Relaxed structures from a DFT study of Al substituting for Ru at the asymmetric 35.4° grain boundary (1 -4 1)/(-11 -4 5) (Σ27) in CsCl-type RuAl

They can include metastable forms and reference structures, such as a clean host or a free molecule. Learned potentials proposed many of the starting structures, and made any amorphous part.

A form of the boundary (Al155Ru123), relaxed in r2SCAN:
278
Lattice="9.8936 0 0.0097 -4.4971 11.4477 -0.0013 -5.2498 1.0579 33.4783" pbc="T T T"
Al 0 0 0
Al 1.822 3.81 0.014
Al 0.921 6.588 0.668
Ru 5.839 6.633 0.682
Ru -2.294 10.363 0.707
Al 2.701 10.383 0.695
Al -0.922 2.739 0.766
Ru 4.074 2.746 0.823
Al 6.371 1.664 1.328
Ru 1.337 1.69 1.399
Al -1.844 5.509 1.408
Ru 3.142 5.541 1.426
Al 0.035 9.32 1.363
Ru 4.959 9.311 1.413
Al 3.557 0.547 2.023
Al 5.417 4.582 2.038
Ru 8.564 0.598 2.144
Ru 0.381 4.49 2.095
Al -2.707 8.254 2.144
Ru 2.26 8.286 2.122
Al 2.54 3.491 2.751
Ru -0.42 7.188 2.776
Al -3.595 11.022 2.849
Ru 1.358 11.081 2.817
Ru 7.532 3.363 2.879
Al 4.486 7.216 2.867
Ru -1.308 9.938 3.443
Al -0.023 2.323 3.518
Al 4.928 2.379 3.55
Ru 6.745 6.149 3.538
Al 1.806 6.167 3.533
Al 3.649 9.92 3.556
Ru 2.381 1.371 4.135
Al 7.331 1.21 4.236
Ru 4.049 4.967 4.22
Al 0.896 8.88 4.222
Al -0.947 5.126 4.25
Ru -4.019 8.88 4.373
Al -1.723 7.823 4.806
Ru 1.27 4.058 4.894
Al 0.001 11.507 4.913
Ru -0.36 0.176 5.118
Al 6.322 4.199 5.064
Ru 3.134 7.804 5.066
Al -2.556 10.662 5.374
Al 5.333 6.688 5.524
Ru 2.237 10.564 5.611
Ru -1.393 3.037 5.654
Ru 0.416 6.798 5.675
Al 3.439 3.126 5.805
Ru 5.733 1.978 6.132
Al 0.916 2.02 6.191
Al 2.534 5.642 6.291
Ru -0.582 9.508 6.431
Al 4.362 9.474 6.438
Ru -2.338 5.928 6.54
Al 7.956 0.928 6.84
Ru 3.145 0.891 6.906
Al -0.096 4.75 7.04
Al -3.047 8.448 7.037
Al 1.643 8.509 7.043
Ru 4.773 4.82 7.245
Al -3.825 11.12 7.598
Al 0.981 11.289 7.621
Al 6.989 3.752 7.652
Al -0.701 7.293 7.837
Ru 1.958 3.631 7.852
Al 3.946 7.135 7.861
Al 4.596 2.524 8.37
Al -1.391 10.566 8.543
Ru 1.56 6.421 8.72
Al 2.111 1.543 8.91
Ru 6.953 1.643 8.916
Al -3.41 6.424 8.863
Ru -4.608 8.898 9.009
Al 3.993 11.077 9.15
Ru -1.368 4.726 9.343
Ru 0.346 9.045 9.341
Al 3.314 4.637 9.525
Al 2.77 8.766 9.639
Al -0.432 2.225 9.805
Ru -3.549 11.372 10.104
Al 1.456 11.257 10.206
Al -2.29 9.176 10.339
Ru 5.619 4.616 10.386
Al -0.802 6.971 10.46
Al 4.361 6.921 10.588
Al 0.726 4.781 10.653
Ru 1.963 2.707 10.962
Al 6.947 2.647 11.15
Ru -1.697 0.494 11.341
Al 3.134 0.563 11.355
Ru -3.37 7.412 11.533
Al -4.81 9.696 11.534
Al 1.521 7.528 11.632
Al -0.01 9.759 11.696
Ru 2.855 5.375 11.814
Al -2.203 5.218 11.919
Ru -0.723 3.2 12.112
Al 4.182 3.187 12.145
Ru 5.438 0.864 12.369
Al 0.581 0.985 12.438
Ru -2.496 10.175 12.636
Al 2.464 10.253 12.749
Ru 3.711 8.031 12.779
Ru 0.082 5.908 12.914
Al 5.078 5.81 13.037
Al -1.36 7.956 13.044
Ru 6.371 3.63 13.332
Al 1.465 3.721 13.338
Al -2.135 1.5 13.626
Ru 2.795 1.529 13.599
Ru -5.251 10.723 13.829
Ru 0.951 8.609 13.906
Al -3.938 8.492 13.993
Al -0.399 10.824 14.011
Al 2.303 6.384 14.22
Ru -2.633 6.292 14.271
Al -1.238 4.173 14.471
Ru 3.696 4.213 14.481
Ru 0.098 2.003 14.747
Al 5.028 1.991 14.774
Al -3.025 11.238 14.951
Ru 1.888 11.245 15.003
Al 3.221 9.029 15.185
Ru -1.721 9.032 15.265
Al -0.354 6.853 15.389
Ru 4.574 6.854 15.413
Al -3.974 4.662 15.705
Ru 0.981 4.699 15.679
Ru -2.607 2.506 15.928
Al 2.348 2.517 15.897
Al -5.772 11.738 16.143
Ru -0.818 11.763 16.23
Ru -4.408 9.53 16.359
Al 0.543 9.533 16.377
Al -3.074 7.329 16.625
Ru 1.874 7.346 16.612
Al 3.254 5.186 16.849
Ru -1.694 5.169 16.861
Al -0.363 2.981 17.096
Ru 4.587 2.985 17.114
Ru 0.998 0.752 17.243
Al 5.952 0.777 17.331
Ru 2.786 10.009 17.545
Al -2.169 9.998 17.576
Ru -0.801 7.816 17.795
Al 4.154 7.852 17.769
Ru -4.395 5.661 18.06
Al 0.533 5.662 18.084
Ru 1.901 3.483 18.209
Al -3.041 3.486 18.288
Ru -1.708 1.27 18.471
Al 3.204 1.277 18.522
Al -4.849 10.524 18.699
Ru 0.081 10.512 18.726
Ru -3.516 8.302 18.993
Al 1.418 8.342 19.002
Ru 2.813 6.223 19.203
Al -2.123 6.131 19.253
Al 0.579 1.691 19.462
Al 4.117 4.022 19.481
Ru 5.431 1.792 19.644
Ru -0.771 3.906 19.568
Al 2.314 11.015 19.847
Ru -2.615 10.986 19.874
Al -1.285 8.793 20.136
Ru -6.191 8.884 20.141
Al 1.54 4.558 20.43
Al -4.899 6.704 20.436
Ru 0.097 6.607 20.559
Al -2.285 2.262 20.724
Ru -3.532 4.484 20.694
Ru 2.676 2.34 20.837
Al -0.401 11.53 21.036
Ru -5.259 11.65 21.104
Al -4.002 9.327 21.329
Ru 0.903 9.315 21.361
Al 2.383 7.297 21.554
Ru -2.675 7.139 21.659
Al 0.189 2.756 21.777
Al -1.341 4.987 21.841
Al 4.99 2.818 21.939
Ru 3.55 5.102 21.94
Al -2.954 11.951 22.119
Ru 1.877 12.021 22.132
Al -6.767 9.868 22.323
Ru -1.783 9.808 22.512
Al -0.546 7.734 22.82
Al -4.181 5.594 22.885
Al 0.982 5.543 23.014
Al 2.47 3.338 23.135
Ru -5.44 7.899 23.088
Al -1.276 1.258 23.267
Ru 3.729 1.142 23.369
Al 0.611 10.289 23.668
Al -2.59 3.749 23.835
Al -3.134 7.878 23.948
Ru -0.166 3.469 24.133
Ru 1.548 7.788 24.13
Al -3.813 1.438 24.323
Ru 4.788 3.617 24.464
Al 3.59 6.091 24.611
Ru -6.774 10.872 24.557
Al -1.931 10.972 24.564
Ru -1.381 6.094 24.753
Al 1.571 1.948 24.93
Al -4.416 9.991 25.104
Al 0.881 5.222 25.637
Al -3.767 5.38 25.613
Ru -1.778 8.884 25.621
Al -6.809 8.763 25.821
Al -0.802 1.225 25.852
Al 4.005 1.395 25.875
Ru -4.593 7.695 26.228
Al -1.463 4.005 26.431
Al 3.227 4.067 26.436
Al 0.276 7.765 26.433
Al -7.777 11.586 26.634
Ru -2.965 11.624 26.568
Ru 2.517 6.587 26.934
Al -4.182 3.041 27.036
Ru 0.762 3.007 27.042
Al -2.355 6.873 27.183
Ru -5.554 10.537 27.341
Al -0.737 10.495 27.282
Al -3.259 9.389 27.668
Ru -0.236 5.717 27.798
Ru 1.573 9.478 27.819
Ru -2.057 1.95 27.863
Al -5.154 5.827 27.95
Al 2.736 1.852 28.099
Ru -2.954 4.711 28.408
Al -6.142 8.315 28.409
Ru 0.54 12.339 28.356
Al 0.179 1.008 28.56
Ru -1.091 8.457 28.58
Al 1.903 4.691 28.667
Ru 4.199 3.635 29.1
Al 1.127 7.388 29.223
Al -7.151 11.305 29.238
Al -0.716 3.634 29.252
Ru -3.87 7.547 29.253
Ru -2.201 11.144 29.339
Al -3.469 2.595 29.917
Al -1.626 6.348 29.941
Ru -6.566 6.366 29.935
Al -4.748 10.135 29.923
Ru 1.487 2.576 30.03
Al 0.203 10.192 29.955
Al 3.774 1.493 30.624
Al -4.307 5.298 30.606
Ru -7.353 9.152 30.594
Ru -1.178 1.434 30.657
Ru 0.6 5.327 30.697
Al -2.361 9.024 30.723
Al 2.887 4.261 31.33
Ru -8.384 11.917 31.33
Ru -2.081 4.228 31.352
Al -5.238 7.932 31.436
Ru -0.202 8.025 31.378
Al -3.377 11.968 31.45
Ru -2.962 6.974 32.047
Ru -4.779 3.204 32.06
Al 0.145 3.194 32.111
Al 2.024 7.005 32.065
Ru -1.157 10.824 32.074
Al -6.191 10.851 32.145
Ru -3.895 9.768 32.65
Al 1.102 9.776 32.707
Al -2.521 2.132 32.779
Ru 2.473 2.151 32.766
Ru -5.66 5.882 32.792
Al -0.742 5.927 32.805
Ru -0.303 1.058 33.478
Ru 1.5 4.873 33.478
Ru -6.57 8.699 33.473
Al -1.643 8.705 33.459

A form of the boundary (Al153Ru121), relaxed in r2SCAN:
274
Lattice="9.8936 0 -0.0099 -4.4971 11.4477 0.0071 -2.4487 4.0352 32.9073" pbc="T T T"
Al 0 0 0
Ru 4.947 0 0
Al 3.593 7.622 0.036
Ru -1.353 7.656 0.007
Al -0.91 2.741 0.687
Ru 4.03 2.728 0.689
Al 0.894 6.561 0.673
Ru -2.224 10.456 0.656
Al 2.68 10.393 0.765
Ru 5.883 6.57 0.895
Al -1.704 5.444 1.248
Ru 1.322 1.647 1.379
Al -0.013 9.347 1.419
Ru 4.93 9.367 1.411
Al 6.276 1.708 1.466
Ru 3.169 5.486 1.505
Al 5.391 4.343 2.009
Ru 0.447 4.43 2.047
Al -2.678 8.459 2.018
Al 3.607 0.66 2.14
Ru 2.199 8.294 2.113
Ru 8.534 0.659 2.158
Al 2.598 3.255 2.717
Ru 7.627 3.462 2.842
Ru -0.62 7.179 2.805
Al 4.386 7.324 2.757
Al -3.616 11.014 2.837
Ru 1.338 11.055 2.88
Al 1.627 6.21 3.411
Al 0.018 2.327 3.535
Al 6.875 6.211 3.473
Ru -1.339 10.001 3.519
Ru 4.878 2.436 3.611
Al 3.579 9.976 3.565
Al -0.742 4.972 4.208
Ru 5.882 8.795 4.185
Al 0.875 8.923 4.224
Ru 2.236 1.227 4.281
Al 7.174 1.262 4.282
Al 3.874 4.987 4.263
Ru 1.504 4.071 4.889
Ru 3.127 7.746 4.889
Al 6.377 3.881 4.971
Al -1.732 8.01 4.984
Ru 4.966 11.629 5.039
Al 0.006 11.683 5.014
Ru 0.416 6.779 5.535
Al -2.676 10.571 5.607
Ru 8.573 2.943 5.663
Al 5.287 6.885 5.718
Al 3.527 2.714 5.782
Ru 2.225 10.576 5.82
Ru -2.328 5.783 6.081
Al 4.444 9.483 6.195
Al 0.923 1.976 6.315
Ru -0.459 9.586 6.426
Ru 5.833 1.903 6.51
Al 2.582 5.845 6.47
Ru 4.846 4.679 6.807
Al 1.714 8.397 6.927
Al -0.039 4.697 6.963
Al 3.553 12.298 7.032
Ru -3.288 8.524 7.075
Al -0.942 7.42 7.516
Ru -1.479 12.135 7.451
Ru 2.201 3.663 7.716
Al 7.281 3.754 7.652
Ru 3.995 7.65 7.919
Al 0.871 11.291 7.879
Al -4.005 11.272 7.977
Al 6.212 6.277 8.151
Al 4.364 2.669 8.403
Ru 1.22 6.506 8.447
Ru -0.467 2.353 8.506
Al -1.879 9.74 8.477
Al 3.012 9.898 8.684
Al 3.691 5.452 8.93
Ru -1.379 5.577 9.081
Al 1.945 1.836 9.403
Al 7.043 1.738 9.552
Al 0.774 4.257 9.573
Ru 5.873 4.135 9.694
Al 0.48 8.673 9.777
Al 5.444 8.887 9.763
Al -0.743 11.231 9.997
Ru 4.404 11.365 10.009
Ru 3.129 3.844 10.64
Al 1.984 6.326 10.74
Al 6.807 6.469 10.658
Ru 1.589 11.061 10.733
Al -1.791 4.115 10.882
Ru -1.947 8.926 10.968
Al -0.323 2.036 11.083
Al 4.759 2.027 11.11
Al -3.319 11.071 11.174
Ru 4.376 6.786 11.282
Al 2.941 8.987 11.396
Al -0.66 6.819 11.685
Ru 0.481 4.579 11.941
Ru 6.957 2.388 12.08
Al 5.416 4.559 12.072
Al 1.989 2.496 12.324
Ru -1.198 11.751 12.278
Ru 5.132 9.496 12.387
Al 3.631 11.601 12.444
Al 0.115 9.569 12.49
Ru 1.516 7.368 12.847
Al 2.854 5.116 13.023
Al 6.4 7.417 12.979
Ru -2.18 5.21 13.054
Ru 4.183 2.909 13.388
Ru -3.955 12.239 13.38
Al -0.83 3.027 13.499
Al 1.064 12.154 13.496
Ru 2.341 9.943 13.687
Al -2.576 10.022 13.687
Al 3.8 7.829 13.918
Ru -1.195 7.876 13.916
Ru 5.047 5.66 14.247
Al 0.079 5.675 14.275
Ru 1.457 3.5 14.518
Al 6.438 3.465 14.496
Al -1.736 12.696 14.719
Ru 3.252 12.7 14.698
Al 4.615 10.506 14.815
Ru -0.35 10.53 14.858
Al 0.979 8.353 15.222
Ru 5.962 8.377 15.176
Al -2.58 6.192 15.39
Ru 2.36 6.168 15.356
Ru -1.247 3.997 15.734
Al 3.71 3.994 15.693
Al -4.375 13.217 15.842
Ru 0.552 13.218 15.857
Ru -3.059 11.009 16.073
Al 1.879 10.989 16.052
Al -1.668 8.836 16.31
Ru 3.271 8.84 16.29
Ru -0.356 6.651 16.614
Al 4.583 6.655 16.594
Ru 5.974 4.482 16.831
Al 1.036 4.501 16.852
Ru 2.363 2.272 17.047
Al 7.29 2.274 17.062
Al -0.795 11.496 17.211
Ru 4.161 11.493 17.17
Ru 0.555 9.323 17.548
Al 5.495 9.298 17.514
Ru -3.047 7.114 17.727
Al 1.936 7.138 17.682
Ru 3.265 4.96 18.046
Al -1.7 4.985 18.089
Ru -0.337 2.791 18.206
Al 4.651 2.794 18.185
Al -3.523 12.025 18.408
Ru 1.458 11.99 18.386
Al 2.836 9.816 18.629
Ru -2.132 9.83 18.657
Ru 4.109 7.615 18.988
Al -0.885 7.661 18.986
Ru 0.574 5.547 19.217
Al 5.491 5.469 19.217
Al 1.851 3.336 19.408
Al 3.745 12.464 19.405
Ru 6.87 3.252 19.524
Ru -1.268 12.581 19.515
Ru 5.095 10.281 19.85
Al -3.485 8.073 19.925
Al 0.061 10.374 19.881
Ru 1.398 8.122 20.057
Al 2.799 5.921 20.414
Al -0.716 3.889 20.46
Ru -2.217 5.994 20.517
Ru 4.113 3.74 20.626
Al 0.926 12.995 20.58
Al -2.501 10.932 20.832
Ru -4.042 13.103 20.824
Ru 2.434 10.912 20.963
Al 3.575 8.672 21.219
Al -0.026 6.503 21.508
Ru -1.461 8.705 21.622
Al 6.234 4.419 21.73
Al -1.844 13.464 21.794
Al 3.238 13.455 21.821
Ru 4.862 6.565 21.936
Al 4.706 11.375 22.022
Ru 1.326 4.43 22.171
Al -3.893 9.021 22.246
Al 0.931 9.164 22.164
Ru -0.214 11.647 22.263
Ru -1.489 4.126 22.895
Al 3.658 4.259 22.907
Al -2.529 6.604 23.141
Al 2.435 6.818 23.127
Ru -2.958 11.356 23.21
Al 2.14 11.234 23.331
Al -4.129 13.752 23.352
Al 0.97 13.655 23.501
Ru 4.294 9.914 23.823
Al -0.776 10.039 23.974
Al -0.097 5.593 24.22
Al 4.794 5.75 24.427
Ru 3.382 13.138 24.398
Ru 1.695 8.985 24.457
Al -1.449 12.822 24.501
Al -3.297 9.213 24.753
Al 6.92 4.218 24.927
Al 2.044 4.199 25.025
Ru -1.08 7.841 24.985
Ru 0.714 11.828 25.188
Al -4.367 11.736 25.252
Al 3.857 8.071 25.388
Ru 4.394 3.356 25.453
Ru 6.203 6.966 25.829
Al -0.638 3.193 25.872
Al 2.954 10.793 25.941
Al 1.201 7.094 25.977
Ru -1.931 10.812 26.097
Al 0.333 9.645 26.434
Ru -2.918 13.588 26.394
Ru 3.374 5.904 26.478
Al 1.992 13.515 26.589
Al -1.529 6.007 26.709
Ru 5.243 9.707 26.823
Ru 0.69 4.915 27.084
Al -0.612 12.776 27.121
Al -2.372 8.606 27.186
Ru 4.236 12.547 27.231
Al 5.591 4.92 27.297
Ru 2.499 8.712 27.369
Al 2.909 3.808 27.89
Ru -2.051 3.862 27.865
Al 4.647 7.48 27.92
Al -3.462 11.61 27.933
Ru -0.212 7.744 28.015
Ru 1.411 11.419 28.015
Al -0.959 10.503 28.641
Al -4.259 14.228 28.622
Ru 0.679 14.264 28.623
Al 2.039 6.568 28.68
Ru -2.967 6.695 28.719
Al 3.657 10.518 28.696
Al -0.664 5.514 29.339
Ru -1.963 13.055 29.293
Ru 4.254 5.49 29.385
Al -3.96 9.279 29.431
Al 2.897 13.163 29.369
Al 1.288 9.28 29.493
Ru 1.577 4.435 30.024
Al 6.531 4.476 30.067
Al -1.471 8.167 30.147
Ru 3.534 8.312 30.099
Ru -4.712 12.028 30.061
Al 0.317 12.235 30.187
Ru -5.619 14.831 30.746
Ru 0.716 7.196 30.79
Al -0.692 14.83 30.764
Al 5.593 7.032 30.886
Al -2.476 11.147 30.895
Ru 2.467 11.06 30.857
Ru -0.254 10.005 31.398
Al -3.361 13.782 31.438
Ru -2.016 6.124 31.493
Al 2.928 6.143 31.485
Ru 1.593 13.843 31.525
Al 4.619 10.046 31.656
Ru -2.968 8.92 32.009
Al 0.235 5.097 32.139
Ru 5.139 5.035 32.248
Al 2.021 8.929 32.231
Al 3.825 12.749 32.217
Ru -1.116 12.763 32.215
Ru 4.268 7.834 32.897
Al -0.678 7.868 32.868

A form of the boundary (Al151Ru119), relaxed in r2SCAN:
270
Lattice="9.8936 0 0.0087 -4.4971 11.4477 -0.0057 -4.4618 1.7276 32.4359" pbc="T T T"
Al 0 0 0
Al 1.792 3.804 0.008
Ru 6.743 3.807 0.009
Ru -1.318 7.636 -0.005
Al -0.909 2.745 0.727
Ru 4.043 2.751 0.704
Al 0.915 6.56 0.68
Ru 5.845 6.582 0.702
Ru -2.257 10.395 0.696
Al 2.709 10.386 0.699
Ru 1.335 1.686 1.42
Al 6.292 1.697 1.425
Al -1.794 5.494 1.389
Ru 3.154 5.521 1.4
Al 0.016 9.343 1.391
Ru 4.958 9.337 1.404
Al 3.612 0.645 2.11
Ru 0.441 4.437 2.114
Al 5.395 4.431 2.11
Al -2.695 8.269 2.105
Ru 2.261 8.275 2.106
Ru 8.532 0.623 2.158
Ru -0.409 7.195 2.743
Al 2.7 3.402 2.793
Ru 7.634 3.383 2.843
Al 4.509 7.225 2.814
Ru 1.384 11.026 2.813
Al -3.633 11.035 2.851
Al 1.811 6.139 3.49
Ru 6.761 6.129 3.469
Ru -1.337 9.979 3.47
Al -0.059 2.303 3.558
Ru 4.94 2.321 3.56
Al 3.636 9.943 3.555
Ru 2.241 1.327 4.221
Al -0.929 5.092 4.223
Ru 4.031 5.079 4.189
Al 0.879 8.923 4.206
Al 7.176 1.321 4.301
Ru 5.883 8.892 4.308
Al -1.704 7.816 4.733
Ru 1.297 4.003 4.904
Al -0.019 11.649 4.884
Al 6.254 4.047 4.966
Ru 3.174 7.809 4.991
Ru -4.99 11.677 5.219
Al -2.702 10.712 5.396
Al 5.403 6.696 5.467
Al 3.583 3.048 5.602
Ru 0.461 6.778 5.561
Ru 2.212 10.633 5.614
Ru -1.422 3.026 5.751
Al 0.826 2.006 6.246
Al 2.608 5.569 6.232
Al 4.393 9.513 6.313
Ru -2.274 5.904 6.365
Ru -0.702 9.626 6.44
Ru 5.654 1.9 6.528
Al 1.686 8.507 6.822
Al -3.012 8.582 6.853
Al 0.078 4.717 7.021
Ru 4.881 4.818 7.109
Al 7.825 1.025 7.216
Al 3.077 0.779 7.377
Al -0.694 7.348 7.631
Al 0.931 11.102 7.609
Al 7.071 3.808 7.678
Al 3.942 7.309 7.669
Ru 2.293 3.239 7.849
Al -4.365 11.294 7.818
Ru 1.569 6.408 8.405
Al -3.343 6.604 8.512
Al 4.868 2.694 8.785
Ru -4.44 9.039 8.803
Al -0.079 2.743 8.964
Ru 0.71 9.082 8.985
Al 3.502 4.974 9.107
Ru -1.274 5.102 9.132
Al 3.12 9.827 9.204
Al -1.821 9.76 9.28
Ru 1.628 0.711 9.469
Ru 6.248 0.525 9.742
Ru -1.089 0.654 10.125
Ru 5.84 4.848 10.071
Al 4.631 7.187 10.236
Al -0.525 7.319 10.191
Al 0.914 5.108 10.342
Al 7.384 2.892 10.424
Al 3.824 0.745 10.508
Al 2.282 2.934 10.468
Ru -2.917 7.756 10.979
Al 1.944 7.834 11.028
Al -4.206 10.077 11.028
Al 0.503 10.041 11.133
Ru 3.125 5.636 11.393
Ru -0.301 3.36 11.505
Al -1.87 5.469 11.561
Al 4.547 3.624 11.743
Al 0.955 1.176 11.955
Ru -1.968 10.525 11.952
Al 2.932 10.626 12.03
Al 5.868 1.359 12.078
Ru 4.131 8.395 12.26
Al 5.494 6.115 12.55
Ru 0.452 6.2 12.509
Al -0.96 8.285 12.592
Ru 6.778 3.756 12.811
Ru 3.299 1.81 12.851
Al 1.81 4.026 12.94
Al -1.563 1.781 13.081
Ru -4.855 11.019 13.249
Ru 1.379 8.964 13.324
Al -3.49 8.803 13.417
Al -0.05 11.051 13.525
Al 2.693 6.729 13.739
Ru -2.241 6.577 13.8
Al -0.818 4.439 13.972
Ru 4.075 4.525 13.994
Ru 0.554 2.284 14.227
Ru 2.269 11.656 14.31
Al -2.603 11.55 14.385
Al 5.359 2.377 14.454
Al 3.578 9.384 14.658
Ru -1.343 9.342 14.757
Al 0.06 7.179 14.896
Ru 4.966 7.197 14.864
Al -3.601 4.962 15.23
Ru 1.378 5.007 15.212
Ru -2.194 2.803 15.427
Al 2.772 2.814 15.364
Al -5.375 12.061 15.634
Ru -4.01 9.855 15.74
Ru -0.438 12.078 15.696
Al 0.95 9.887 15.827
Al -2.709 7.633 16.12
Ru 2.267 7.695 16.098
Ru -1.304 5.476 16.342
Al 3.672 5.537 16.32
Al 0.013 3.283 16.613
Ru 1.401 1.092 16.744
Ru 4.973 3.315 16.7
Al 6.339 1.109 16.806
Ru 3.157 10.367 17.013
Al -1.809 10.356 17.076
Ru -0.415 8.163 17.228
Al 4.564 8.208 17.21
Al 0.903 5.992 17.545
Ru -4.003 5.973 17.576
Ru 2.306 3.829 17.683
Al -2.615 3.786 17.783
Al -4.395 10.793 17.986
Ru -1.305 1.514 18.13
Al 3.567 1.621 18.055
Ru 0.409 10.887 18.214
Ru -3.111 8.646 18.446
Al 1.781 8.732 18.468
Ru 3.204 6.593 18.64
Al -1.73 6.442 18.701
Al 1.013 2.119 18.915
Al 4.453 4.368 19.023
Ru -0.416 4.206 19.116
Ru 5.818 2.151 19.191
Al 2.526 11.389 19.359
Al -0.847 9.144 19.5
Ru -5.815 9.415 19.629
Ru -2.336 11.361 19.589
Al 1.924 4.886 19.849
Ru 0.511 6.97 19.932
Al -4.531 7.055 19.89
Ru -3.167 4.775 20.18
Al -1.968 2.544 20.41
Al -4.905 11.812 20.362
Ru 2.932 2.645 20.488
Al 0.008 11.994 20.485
Al -3.584 9.547 20.697
Al 2.833 7.701 20.879
Ru 1.264 9.811 20.935
Ru -2.161 7.535 21.047
Al 0.46 3.129 21.307
Al 5.17 3.094 21.412
Al -0.981 5.337 21.413
Ru 3.881 5.414 21.461
Al -2.86 12.426 21.932
Al -1.319 10.236 21.972
Al -6.421 10.279 22.016
Al 0.05 8.063 22.098
Al 1.488 5.852 22.249
Al -3.667 5.984 22.204
Ru 2.052 12.517 22.315
Ru -4.876 8.322 22.369
Ru -5.284 12.645 22.698
Ru -0.665 12.46 22.971
Al -2.157 3.344 23.236
Al 2.785 3.41 23.16
Ru 2.237 8.068 23.309
Al -2.539 8.196 23.333
Ru 0.254 4.089 23.455
Al 1.043 10.427 23.476
Ru 5.403 4.132 23.637
Al -3.905 10.477 23.655
Al 4.306 6.566 23.928
Ru -0.606 6.763 24.035
Al 5.328 1.876 24.622
Ru -1.329 9.932 24.592
Al 0.033 2.069 24.831
Al 1.657 5.823 24.809
Al -2.978 5.861 24.771
Al -6.108 9.362 24.762
Al -2.114 12.391 25.063
Al -6.862 12.146 25.224
Ru -3.917 8.352 25.331
Al 0.885 8.453 25.42
Al 3.976 4.588 25.587
Al -0.722 4.663 25.618
Ru -4.69 11.271 25.912
Ru 1.665 3.545 26
Al -3.429 3.657 26.127
Ru 3.237 7.266 26.075
Al -1.644 7.601 26.208
Al 0.137 11.165 26.194
Ru 2.385 10.145 26.69
Ru -1.249 2.538 26.826
Al -2.62 10.122 26.839
Ru 0.502 6.392 26.88
Al 3.665 2.458 27.045
Al -4.439 6.474 26.973
Ru 5.953 1.493 27.221
Ru -2.211 5.362 27.449
Al -5.291 9.123 27.474
Ru -0.334 9.168 27.536
Al 0.983 1.522 27.557
Al 2.667 5.355 27.707
Ru -4.92 4.279 28.133
Al -6.213 11.849 28.139
Al 0.084 4.248 28.235
Al 1.892 8.078 28.217
Ru -1.278 11.844 28.219
Ru -3.068 8.091 28.251
Al -2.673 3.227 28.885
Al -0.847 7.031 28.95
Ru -3.977 10.849 28.88
Al 1.022 10.867 28.883
Ru 2.301 3.192 28.97
Ru -5.798 7.041 28.971
Ru -0.421 2.144 29.627
Al 4.596 2.135 29.589
Al -3.545 5.945 29.627
Ru -6.67 9.788 29.597
Al -1.737 9.768 29.647
Ru 1.372 5.976 29.697
Ru -1.297 4.896 30.334
Al 3.658 4.901 30.335
Al -4.431 8.74 30.33
Ru 0.522 8.733 30.326
Ru -7.568 12.547 30.282
Al -2.649 12.525 30.331
Ru -3.994 3.834 31.036
Al 0.947 3.827 31.049
Ru -2.19 7.649 31.04
Al -5.329 11.473 31.015
Ru -0.371 11.484 31.021
Al 2.757 7.676 31.051
Al -1.746 2.784 31.741
Ru 3.221 2.776 31.744
Ru -4.882 6.588 31.739
Ru -3.08 10.419 31.736
Al 1.873 10.426 31.714
Al 0.049 6.61 31.76
Ru 0.485 1.728 32.436
Al -0.829 9.366 32.432
